Crystal record: Au5HCl4 (I4/mmm)

Au5HCl4 was modelled from Cu5HBr4 (I4/mmm; itself a randomly generated crystal) by replacing Cu by Au, then replacing Br by Cl.

How was it computed?
VASP relaxed the cell in PBE+D3(BJ), with PBE PAW potentials (H, Cl, Au), a 520 eV cutoff, Gaussian smearing of 0.1 eV.

Computing times, on virtual CPUs of a shared server
Method | k-points | One run
PBE+D3(BJ) (VASP) | 8×8×8 | 5 min on 2 CPUs
One run is the wall time to compute the 10-atom cell from scratch, at fixed geometry with those k-points, plus any analysis of its bands, orbitals and charges, which differs between methods.

A machine-learned potential finds that this structure, once disturbed, distorts and gains at least 97 meV per atom.

Where are the atoms?
The crystal is tetragonal, I4/mmm (No. 139), with a = 10.928 Å, c = 3.985 Å. Its sites are H 2b (0, 0, 1/2); Au 8j (0, 0.1878, 1/2), 2a (0, 0, 0); Cl 8i (0, 0.3165, 0).

What does the calculation predict?
Property | PBE+D3(BJ)
Band gap (eV) | 0.05
Formation energy (eV/atom) | 0.035
Volume per atom (Å³) | 23.80

The PBE+D3(BJ) gap is so narrow that the bands may be crossed or inverted. Local-orbital LDA in the program SIESTA disagrees on the volume per atom, giving 20.78 Å³.

What is known of its stability?
At 0 K, local-orbital LDA in the program SIESTA finds it unstable, with imaginary vibration at the zone centre (down to 424i cm⁻¹). In PBE+D3(BJ) it is unstable against its elements.